Relaxed structures: Sc3CoIn2

In Sc3CoIn2, a fraction x of the Co atoms was replaced by Ni. Every composition used one cell of 12 atoms with 2 of these sites, and the atoms and the lattice relaxed.

Sc3CoIn2 (P4/mmm), spin-polarized, relaxed in PBEsol (VASP):
{"group": "P4/mmm", "cell": {"a": 3.155, "c": 11.657}, "sites": [["Co", "1d", 0.5, 0.5, 0.5], ["In", "2h", 0.5, 0.5, 0.1827], ["Sc", "1a", 0, 0, 0], ["Sc", "2g", 0, 0, 0.3715]]}

Sc3CoIn2 (P4/mmm), spin-polarized, relaxed in r2SCAN (VASP) (doubtful):
{"group": "P4/mmm", "cell": {"a": 3.276, "c": 11.327}, "sites": [["Co", "1d", 0.5, 0.5, 0.5], ["In", "2h", 0.5, 0.5, 0.1833], ["Sc", "1a", 0, 0, 0], ["Sc", "2g", 0, 0, 0.3677]]}

Sc6CoNiIn4 (I4/mmm), spin-polarized, relaxed in r2SCAN (VASP):
{"group": "I4/mmm", "cell": {"a": 4.575, "c": 23.204}, "sites": [["Co", "2a", 0, 0, 0], ["In", "4e", 0, 0, 0.1584], ["In", "4e", 0, 0, 0.3414], ["Ni", "2b", 0, 0, 0.5], ["Sc", "4d", 0, 0.5, 0.25], ["Sc", "8g", 0, 0.5, 0.0656]]}

Sc3NiIn2 (P4/mmm), spin-polarized, relaxed in PBEsol (VASP):
{"group": "P4/mmm", "cell": {"a": 3.187, "c": 11.539}, "sites": [["In", "2h", 0.5, 0.5, 0.1828], ["Ni", "1d", 0.5, 0.5, 0.5], ["Sc", "1a", 0, 0, 0], ["Sc", "2g", 0, 0, 0.3693]]}

Sc3NiIn2 (P4/mmm), spin-polarized, relaxed in r2SCAN (VASP):
{"group": "P4/mmm", "cell": {"a": 3.205, "c": 11.776}, "sites": [["In", "2h", 0.5, 0.5, 0.1834], ["Ni", "1d", 0.5, 0.5, 0.5], ["Sc", "1a", 0, 0, 0], ["Sc", "2g", 0, 0, 0.3705]]}
